Relaxed surfaces of Cu11Hg4Si5Te20 (I-42m)

Miller indices refer to the conventional cell with roughly a = 6.1 Å, c = 59.2 Å. A slab's termination, or an adsorbate's site, needn't be the most stable one. Unless it was free, the lattice is the bulk crystal's, which may come from another functional.

A (001) slab with H added as an adsorbate (Cu11HHg4Si5Te20), relaxed in RPBE with the first 35 atoms held:
41
Lattice="6.2457 0 0 0 6.2457 0 0 0 44.4398" pbc="T T F"
Cu 0 3.123 7.077
Te 4.727 1.211 7.25
Te 1.519 5.034 7.25
Hg 3.123 3.123 8.803
Si 0 0 8.964
Te 1.429 1.453 10.562
Te 4.817 4.793 10.562
Cu 3.123 0 11.941
Cu 0 3.123 11.994
Te 4.539 1.696 13.379
Te 1.707 4.55 13.379
Hg 0 0 15.013
Si 3.123 3.123 15.033
Te 1.686 1.689 16.666
Te 4.559 4.557 16.666
Cu 3.123 0 18.091
Cu 0 3.123 18.096
Te 4.719 1.526 19.506
Te 1.527 4.72 19.506
Si 0 0 20.97
Cu 3.123 3.123 20.97
Te 1.527 1.526 22.433
Te 4.719 4.72 22.433
Cu 3.123 0 23.849
Cu 0 3.123 23.844
Te 4.559 1.689 25.274
Te 1.686 4.557 25.274
Hg 0 0 26.927
Si 3.123 3.123 26.907
Te 1.707 1.696 28.561
Te 4.539 4.55 28.561
Cu 0 3.123 29.946
Cu 3.123 0 29.999
Te 4.817 1.453 31.378
Te 1.429 4.793 31.378
Hg 3.055 3.239 33.072
H 0.273 5.594 33.31
Si 5.617 0.494 33.698
Cu 5.25 3.727 34.938
Te 0.836 2.062 35.035
Te 3.77 5.684 35.091

A (001) slab with H added as an adsorbate (Cu11HHg4Si5Te20), relaxed in RPBE with the first 35 atoms held:
41
Lattice="6.2457 0 0 0 6.2457 0 0 0 44.4398" pbc="T T F"
Cu 0 3.123 7.077
Te 4.727 1.211 7.25
Te 1.519 5.034 7.25
Hg 3.123 3.123 8.803
Si 0 0 8.964
Te 1.429 1.453 10.562
Te 4.817 4.793 10.562
Cu 3.123 0 11.941
Cu 0 3.123 11.994
Te 4.539 1.696 13.379
Te 1.707 4.55 13.379
Hg 0 0 15.013
Si 3.123 3.123 15.033
Te 1.686 1.689 16.666
Te 4.559 4.557 16.666
Cu 3.123 0 18.091
Cu 0 3.123 18.096
Te 4.719 1.526 19.506
Te 1.527 4.72 19.506
Si 0 0 20.97
Cu 3.123 3.123 20.97
Te 1.527 1.526 22.433
Te 4.719 4.72 22.433
Cu 3.123 0 23.849
Cu 0 3.123 23.844
Te 4.559 1.689 25.274
Te 1.686 4.557 25.274
Hg 0 0 26.927
Si 3.123 3.123 26.907
Te 1.707 1.696 28.561
Te 4.539 4.55 28.561
Cu 0 3.123 29.946
Cu 3.123 0 29.999
Te 4.817 1.453 31.378
Te 1.429 4.793 31.378
Hg 3.542 3.618 32.747
Cu 0.902 3.712 33.699
Si 5.55 0.86 33.85
Te 1.594 1.45 34.633
H 4.594 1.696 34.645
Te 5.095 4.779 34.793

A (001) slab with H added as an adsorbate (Cu11HHg4Si5Te20), relaxed in RPBE with the first 35 atoms held:
41
Lattice="6.2457 0 0 0 6.2457 0 0 0 44.4398" pbc="T T F"
Cu 0 3.123 7.077
Te 4.727 1.211 7.25
Te 1.519 5.034 7.25
Hg 3.123 3.123 8.803
Si 0 0 8.964
Te 1.429 1.453 10.562
Te 4.817 4.793 10.562
Cu 3.123 0 11.941
Cu 0 3.123 11.994
Te 4.539 1.696 13.379
Te 1.707 4.55 13.379
Hg 0 0 15.013
Si 3.123 3.123 15.033
Te 1.686 1.689 16.666
Te 4.559 4.557 16.666
Cu 3.123 0 18.091
Cu 0 3.123 18.096
Te 4.719 1.526 19.506
Te 1.527 4.72 19.506
Si 0 0 20.97
Cu 3.123 3.123 20.97
Te 1.527 1.526 22.433
Te 4.719 4.72 22.433
Cu 3.123 0 23.849
Cu 0 3.123 23.844
Te 4.559 1.689 25.274
Te 1.686 4.557 25.274
Hg 0 0 26.927
Si 3.123 3.123 26.907
Te 1.707 1.696 28.561
Te 4.539 4.55 28.561
Cu 0 3.123 29.946
Cu 3.123 0 29.999
Te 4.817 1.453 31.378
Te 1.429 4.793 31.378
Si 6.18 0.027 32.985
Hg 2.939 3.182 33.213
H 3.958 2.177 34.496
Cu 5.373 2.927 34.645
Te 1.113 1.407 34.769
Te 4.674 5.33 34.785

A (001) slab with H added as an adsorbate (Cu11HHg4Si5Te20), relaxed in RPBE with the first 35 atoms held:
41
Lattice="6.2457 0 0 0 6.2457 0 0 0 44.4398" pbc="T T F"
Cu 0 3.123 7.077
Te 4.727 1.211 7.25
Te 1.519 5.034 7.25
Hg 3.123 3.123 8.803
Si 0 0 8.964
Te 1.429 1.453 10.562
Te 4.817 4.793 10.562
Cu 3.123 0 11.941
Cu 0 3.123 11.994
Te 4.539 1.696 13.379
Te 1.707 4.55 13.379
Hg 0 0 15.013
Si 3.123 3.123 15.033
Te 1.686 1.689 16.666
Te 4.559 4.557 16.666
Cu 3.123 0 18.091
Cu 0 3.123 18.096
Te 4.719 1.526 19.506
Te 1.527 4.72 19.506
Si 0 0 20.97
Cu 3.123 3.123 20.97
Te 1.527 1.526 22.433
Te 4.719 4.72 22.433
Cu 3.123 0 23.849
Cu 0 3.123 23.844
Te 4.559 1.689 25.274
Te 1.686 4.557 25.274
Hg 0 0 26.927
Si 3.123 3.123 26.907
Te 1.707 1.696 28.561
Te 4.539 4.55 28.561
Cu 0 3.123 29.946
Cu 3.123 0 29.999
Te 4.817 1.453 31.378
Te 1.429 4.793 31.378
Si 6.228 6.242 32.993
Hg 3.074 3.039 33.146
Te 4.737 4.929 34.62
Te 1.39 1.318 34.739
Cu 0.495 3.641 35.459
H 1.693 3.555 36.411

A (001) slab (Cu11Hg4Si5Te20), relaxed in RPBE with the first 35 atoms held:
40
Lattice="6.2457 0 0 0 6.2457 0 0 0 44.4398" pbc="T T F"
Cu 0 3.123 7.077
Te 4.727 1.211 7.25
Te 1.519 5.034 7.25
Hg 3.123 3.123 8.803
Si 0 0 8.964
Te 1.429 1.453 10.562
Te 4.817 4.793 10.562
Cu 3.123 0 11.941
Cu 0 3.123 11.994
Te 4.539 1.696 13.379
Te 1.707 4.55 13.379
Hg 0 0 15.013
Si 3.123 3.123 15.033
Te 1.686 1.689 16.666
Te 4.559 4.557 16.666
Cu 3.123 0 18.091
Cu 0 3.123 18.096
Te 4.719 1.526 19.506
Te 1.527 4.72 19.506
Si 0 0 20.97
Cu 3.123 3.123 20.97
Te 1.527 1.526 22.433
Te 4.719 4.72 22.433
Cu 3.123 0 23.849
Cu 0 3.123 23.844
Te 4.559 1.689 25.274
Te 1.686 4.557 25.274
Hg 0 0 26.927
Si 3.123 3.123 26.907
Te 1.707 1.696 28.561
Te 4.539 4.55 28.561
Cu 0 3.123 29.946
Cu 3.123 0 29.999
Te 4.817 1.453 31.378
Te 1.429 4.793 31.378
Si 0.04 0.018 32.998
Hg 3.38 3.028 33.297
Cu 0.695 3.734 33.776
Te 1.359 1.406 34.696
Te 4.911 4.996 34.745

A (001) slab with CO added as an adsorbate (CCu11Hg4OSi5Te20), relaxed in RPBE with the first 35 atoms held:
42
Lattice="6.2457 0 0 0 6.2457 0 0 0 44.4398" pbc="T T F"
Cu 0 3.123 7.077
Te 4.727 1.211 7.25
Te 1.519 5.034 7.25
Hg 3.123 3.123 8.803
Si 0 0 8.964
Te 1.429 1.453 10.562
Te 4.817 4.793 10.562
Cu 3.123 0 11.941
Cu 0 3.123 11.994
Te 4.539 1.696 13.379
Te 1.707 4.55 13.379
Hg 0 0 15.013
Si 3.123 3.123 15.033
Te 1.686 1.689 16.666
Te 4.559 4.557 16.666
Cu 3.123 0 18.091
Cu 0 3.123 18.096
Te 4.719 1.526 19.506
Te 1.527 4.72 19.506
Si 0 0 20.97
Cu 3.123 3.123 20.97
Te 1.527 1.526 22.433
Te 4.719 4.72 22.433
Cu 3.123 0 23.849
Cu 0 3.123 23.844
Te 4.559 1.689 25.274
Te 1.686 4.557 25.274
Hg 0 0 26.927
Si 3.123 3.123 26.907
Te 1.707 1.696 28.561
Te 4.539 4.55 28.561
Cu 0 3.123 29.946
Cu 3.123 0 29.999
Te 4.817 1.453 31.378
Te 1.429 4.793 31.378
Si 0.001 0.008 32.973
Hg 3.144 3.125 33.115
Te 1.488 1.261 34.667
Te 4.821 4.918 34.659
Cu 0.454 3.415 35.596
C 1.16 3.942 37.23
O 1.523 4.242 38.279

A (001) slab (Cu11Hg4Si5Te20), relaxed in RPBE with the first 35 atoms held:
40
Lattice="6.2457 0 0 0 6.2457 0 0 0 44.4398" pbc="T T F"
Cu 0 3.123 7.077
Te 4.727 1.211 7.25
Te 1.519 5.034 7.25
Hg 3.123 3.123 8.803
Si 0 0 8.964
Te 1.429 1.453 10.562
Te 4.817 4.793 10.562
Cu 3.123 0 11.941
Cu 0 3.123 11.994
Te 4.539 1.696 13.379
Te 1.707 4.55 13.379
Hg 0 0 15.013
Si 3.123 3.123 15.033
Te 1.686 1.689 16.666
Te 4.559 4.557 16.666
Cu 3.123 0 18.091
Cu 0 3.123 18.096
Te 4.719 1.526 19.506
Te 1.527 4.72 19.506
Si 0 0 20.97
Cu 3.123 3.123 20.97
Te 1.527 1.526 22.433
Te 4.719 4.72 22.433
Cu 3.123 0 23.849
Cu 0 3.123 23.844
Te 4.559 1.689 25.274
Te 1.686 4.557 25.274
Hg 0 0 26.927
Si 3.123 3.123 26.907
Te 1.707 1.696 28.561
Te 4.539 4.55 28.561
Cu 0 3.123 29.946
Cu 3.123 0 29.999
Te 4.817 1.453 31.378
Te 1.429 4.793 31.378
Si 0.001 0.002 32.979
Hg 3.122 3.129 33.132
Te 1.529 1.205 34.689
Te 4.734 5.027 34.691
Cu 0.019 3.124 34.868
